Relaxed crystal structures

GdCmO3 (P3m1), relaxed in r2SCAN:
{"group": "P3m1", "cell": {"a": 3.767, "c": 5.946}, "sites": [["Gd", "1b", "1/3", "2/3", 0.25], ["Cm", "1c", "2/3", "1/3", 0.7546], ["O", "1a", 0, 0, 0.0069], ["O", "1b", "1/3", "2/3", 0.6426], ["O", "1c", "2/3", "1/3", 0.3542]]}

GdCmO3 (P3m1), relaxed in r2SCAN:
{"group": "P3m1", "cell": {"a": 7.535, "c": 5.942}, "sites": [["Cm", "1c", "2/3", "1/3", 0.248], ["Gd", "3d", 0.1685, 0.8315, 0.2491], ["Gd", "1b", "1/3", "2/3", 0.7535], ["Cm", "3d", 0.8349, 0.1651, 0.7536], ["O", "1a", 0, 0, -0.0009], ["O", "3d", 0.4946, 0.5054, 0.005], ["O", "1c", "2/3", "1/3", 0.6459], ["O", "3d", 0.1683, 0.8317, 0.6429], ["O", "1b", "1/3", "2/3", 0.3582], ["O", "3d", 0.835, 0.165, 0.3537]]}

GdCmO3 (P-3m1), relaxed in r2SCAN:
{"group": "P-3m1", "cell": {"a": 3.768, "c": 11.883}, "sites": [["Cm", "2d", "1/3", "2/3", 0.1259], ["Gd", "2d", "1/3", "2/3", 0.6217], ["O", "1a", 0, 0, 0], ["O", "1b", 0, 0, 0.5], ["O", "2d", "1/3", "2/3", 0.8176], ["O", "2d", "1/3", "2/3", 0.3268]]}

GdCmO3 (P-3m1), relaxed in r2SCAN:
{"group": "P-3m1", "cell": {"a": 3.767, "c": 11.895}, "sites": [["Cm", "2d", "1/3", "2/3", 0.1289], ["Gd", "2d", "1/3", "2/3", 0.6235], ["O", "2c", 0, 0, 0.2545], ["O", "2d", "1/3", "2/3", 0.9279], ["O", "2d", "1/3", "2/3", 0.4279]]}
